Relaxed structures: I41md TaAs(001) on P63/mmc BN(0001)

7 cells of TaAs(001) on 15 of BN(0001), with [2-10] along [1-210]; the film is strained by +1.1% and −2.7% in the plane and +1.0% along its normal. The learned potential PET-MAD placed the film on the substrate, for up to three pairs of terminations. DFT then relaxed up to 6 Å on each side of the interface, with the rest of the substrate held and the rest of the film rigid, and the same atoms of each slab alone.

The interface (28 As, 90 B, 90 N and 28 Ta atoms), relaxed in r2SCAN+rVV10:
236
Lattice="-3.7534 -6.5011 0 8.758 -6.5011 0 0 0 43.2" pbc="T T F"
B 5.021 -11.557 7.275
N 2.519 -10.113 7.275
N 5.021 -10.113 7.275
B 1.268 -9.39 7.275
B 3.77 -9.39 7.275
B 6.272 -9.39 7.275
N -1.235 -7.946 7.275
N 1.268 -7.946 7.275
N 3.77 -7.946 7.275
N 6.272 -7.946 7.275
B -2.486 -7.223 7.275
B 0.017 -7.223 7.275
B 2.519 -7.223 7.275
B 5.021 -7.223 7.275
B 7.524 -7.223 7.275
N -2.486 -5.779 7.275
N 0.017 -5.778 7.275
N 2.519 -5.779 7.275
N 5.021 -5.779 7.275
N 7.523 -5.779 7.275
B -1.234 -5.056 7.275
B 1.268 -5.056 7.275
B 3.77 -5.056 7.275
B 6.272 -5.056 7.275
N -1.235 -3.611 7.275
N 1.268 -3.611 7.275
N 3.77 -3.611 7.275
B 0.017 -2.889 7.275
B 2.519 -2.889 7.275
N 0.016 -1.444 7.275
N 4.995 -11.567 10.598
B 2.493 -10.122 10.598
B 4.995 -10.122 10.598
N 1.241 -9.4 10.598
N 3.744 -9.4 10.598
N 6.246 -9.4 10.598
B -1.261 -7.955 10.598
B 1.242 -7.955 10.598
B 3.744 -7.955 10.598
B 6.246 -7.955 10.598
N -2.512 -7.233 10.598
N -0.01 -7.233 10.598
N 2.492 -7.233 10.598
N 4.995 -7.233 10.598
N 7.497 -7.233 10.598
B -2.512 -5.788 10.598
B -0.01 -5.788 10.598
B 2.493 -5.788 10.598
B 4.995 -5.788 10.598
B 7.497 -5.788 10.598
N -1.261 -5.066 10.598
N 1.241 -5.066 10.598
N 3.744 -5.066 10.598
N 6.246 -5.066 10.598
B -1.261 -3.621 10.598
B 1.242 -3.621 10.598
B 3.744 -3.621 10.598
N -0.01 -2.898 10.598
N 2.492 -2.898 10.598
B -0.01 -1.454 10.598
B 5.005 -11.558 13.967
N 2.502 -10.113 13.967
N 5.005 -10.113 13.967
B 1.251 -9.39 13.967
B 3.753 -9.39 13.967
B 6.256 -9.39 13.967
N -1.251 -7.946 13.967
N 1.251 -7.946 13.967
N 3.753 -7.946 13.967
N 6.256 -7.946 13.967
B -2.502 -7.223 13.967
B 0 -7.223 13.967
B 2.502 -7.223 13.967
B 5.005 -7.223 13.967
B 7.507 -7.223 13.967
N -2.502 -5.779 13.967
N 0 -5.779 13.967
N 2.502 -5.779 13.967
N 5.005 -5.779 13.967
N 7.507 -5.779 13.967
B -1.251 -5.056 13.967
B 1.251 -5.056 13.967
B 3.753 -5.056 13.967
B 6.256 -5.056 13.967
N -1.251 -3.612 13.967
N 1.251 -3.612 13.967
N 3.753 -3.612 13.967
B 0 -2.889 13.967
B 2.502 -2.889 13.967
N 0 -1.445 13.967
N 5.005 -11.558 17.203
B 2.502 -10.113 17.203
B 5.005 -10.113 17.203
N 1.251 -9.39 17.203
N 3.753 -9.39 17.203
N 6.256 -9.39 17.203
B -1.251 -7.946 17.203
B 1.251 -7.946 17.203
B 3.753 -7.946 17.203
B 6.256 -7.946 17.203
N -2.502 -7.223 17.203
N 0 -7.223 17.203
N 2.502 -7.223 17.203
N 5.005 -7.223 17.203
N 7.507 -7.223 17.203
B -2.502 -5.779 17.203
B 0 -5.779 17.203
B 2.502 -5.779 17.203
B 5.005 -5.779 17.203
B 7.507 -5.779 17.203
N -1.251 -5.056 17.203
N 1.251 -5.056 17.203
N 3.753 -5.056 17.203
N 6.256 -5.056 17.203
B -1.251 -3.612 17.203
B 1.251 -3.612 17.203
B 3.753 -3.612 17.203
N 0 -2.889 17.203
N 2.502 -2.889 17.203
B 0 -1.445 17.203
N -0.011 -5.756 20.447
B -1.262 -5.035 20.442
N -1.261 -3.59 20.443
N 1.242 -3.588 20.429
B -0.009 -2.866 20.439
N -0.013 -1.42 20.45
B 4.992 -11.532 20.475
N 2.49 -10.09 20.525
N 4.994 -10.089 20.489
B 1.24 -9.367 20.518
B 3.741 -9.367 20.521
B 6.245 -9.369 20.467
N -1.263 -7.924 20.472
N 1.238 -7.922 20.502
N 3.744 -7.923 20.504
N 6.244 -7.925 20.48
B -2.514 -7.202 20.452
B -0.011 -7.202 20.471
B 2.493 -7.202 20.497
B 4.994 -7.202 20.502
B 7.493 -7.2 20.477
N -2.515 -5.756 20.459
N 2.493 -5.757 20.463
N 4.993 -5.756 20.522
N 7.495 -5.754 20.495
B 1.243 -5.033 20.451
B 3.742 -5.035 20.495
B 6.243 -5.032 20.516
N 3.742 -3.59 20.507
B 2.492 -2.868 20.465
N 1.266 -4.989 23.351
N 7.46 -7.225 23.548
B 0.015 -5.722 23.494
N -1.271 -5.056 23.542
N 0.003 -2.872 23.453
N 3.779 -9.344 23.614
N 2.504 -7.149 23.557
B 7.47 -5.803 23.589
B 2.495 -5.725 23.633
B -1.242 -3.601 23.572
B 1.256 -3.566 23.564
B -0.05 -1.431 23.604
N 4.962 -11.554 23.691
B -2.534 -5.759 23.672
B 4.988 -10.086 23.813
N 6.284 -9.406 23.819
B 1.273 -7.86 23.802
B 3.723 -7.914 23.797
N -2.562 -7.201 23.789
N 0.004 -7.129 23.825
N 6.267 -5.037 23.846
N 1.285 -9.301 23.939
N 4.977 -7.183 23.928
B 2.556 -10.064 24.009
B 6.253 -7.936 23.988
B 4.993 -5.743 24
N 3.718 -4.998 23.988
N 2.462 -2.854 24.035
B -1.273 -7.85 24.133
B 3.774 -3.528 24.149
Ta 3.747 -11.512 25.929
Ta -0.085 -6.245 26.105
Ta 2.756 -4.293 26.14
Ta 0.961 -1.493 26.12
Ta 6.537 -9.573 26.184
Ta 1.85 -9 26.176
Ta 4.891 -7.183 26.248
As -2.493 -5.575 26.918
As 0.278 -3.827 26.91
As 7.352 -7.351 26.975
As 2.347 -6.646 26.974
As 4.192 -9.392 27.118
As -0.483 -8.504 27.093
As 5.151 -4.789 27.072
Ta -1.525 -7.028 28.911
Ta 1.343 -5.197 28.912
Ta -0.604 -2.387 28.93
Ta 5.301 -10.772 28.974
Ta 3.297 -7.976 29.025
Ta 6.189 -6.121 28.994
Ta 4.213 -3.357 29.006
As 2.878 -10.312 29.991
As 5.744 -8.445 29.968
As 0.888 -7.501 29.97
As 8.606 -6.582 29.971
As 3.752 -5.66 29.987
As -1.049 -4.718 29.954
As 1.785 -2.867 29.952
Ta 4.298 -9.366 31.928
Ta -0.527 -8.438 31.928
Ta 7.158 -7.509 31.928
Ta 2.332 -6.58 31.928
Ta -2.494 -5.651 31.928
Ta 5.192 -4.723 31.928
Ta 0.366 -3.794 31.928
As 3.851 -11.688 32.927
As 6.711 -9.831 32.927
As 1.885 -8.902 32.927
As 4.745 -7.045 32.927
As -0.081 -6.116 32.927
As 2.779 -4.258 32.927
As 0.813 -1.472 32.927
Ta 2.868 -10.297 34.934
Ta 5.728 -8.44 34.934
Ta 0.902 -7.511 34.934
Ta 8.588 -6.582 34.934
Ta 3.762 -5.653 34.934
Ta -1.064 -4.725 34.934
Ta 1.796 -2.867 34.934
As 5.28 -10.762 35.907
As 3.313 -7.976 35.907
As -1.512 -7.047 35.907
As 6.173 -6.118 35.907
As 1.347 -5.19 35.907
As 4.207 -3.332 35.907
As -0.619 -2.403 35.907

The strained slab of I41md TaAs(001) alone (28 As and 28 Ta atoms), relaxed in r2SCAN+rVV10:
56
Lattice="-3.7534 -6.5011 0 8.758 -6.5011 0 0 0 23.04" pbc="T T F"
Ta 3.84 -11.633 6.545
Ta 6.7 -9.775 6.545
Ta 1.874 -8.847 6.545
Ta 4.734 -6.989 6.545
Ta -0.092 -6.061 6.545
Ta 2.767 -4.203 6.545
Ta 0.801 -1.417 6.545
As 4.287 -9.311 7.378
As -0.539 -8.382 7.378
As 7.146 -7.454 7.378
As 2.321 -6.525 7.378
As -2.505 -5.596 7.378
As 5.18 -4.667 7.378
As 0.355 -3.739 7.378
Ta 5.27 -10.704 9.356
Ta 3.304 -7.918 9.356
Ta -1.522 -6.989 9.356
Ta 6.163 -6.061 9.356
Ta 1.338 -5.132 9.356
Ta 4.197 -3.274 9.356
Ta -0.628 -2.346 9.356
As 2.857 -10.24 10.359
As 5.717 -8.382 10.359
As 0.891 -7.454 10.359
As 8.576 -6.525 10.359
As 3.75 -5.596 10.359
As -1.075 -4.667 10.359
As 1.784 -2.81 10.359
Ta 4.287 -9.311 12.31
Ta -0.539 -8.383 12.31
Ta 7.147 -7.454 12.31
Ta 2.321 -6.525 12.31
Ta -2.505 -5.596 12.31
Ta 5.181 -4.668 12.31
Ta 0.355 -3.739 12.31
As 3.84 -11.633 13.309
As 6.7 -9.776 13.309
As 1.874 -8.847 13.309
As 4.734 -6.99 13.309
As -0.092 -6.061 13.309
As 2.767 -4.204 13.309
As 0.801 -1.417 13.309
Ta 2.857 -10.242 15.316
Ta 5.716 -8.384 15.316
Ta 0.891 -7.456 15.316
Ta 8.576 -6.527 15.316
Ta 3.75 -5.598 15.316
Ta -1.076 -4.67 15.316
Ta 1.784 -2.812 15.316
As 5.268 -10.707 16.29
As 3.302 -7.921 16.29
As -1.524 -6.992 16.29
As 6.162 -6.063 16.29
As 1.336 -5.135 16.29
As 4.196 -3.277 16.29
As -0.63 -2.348 16.29
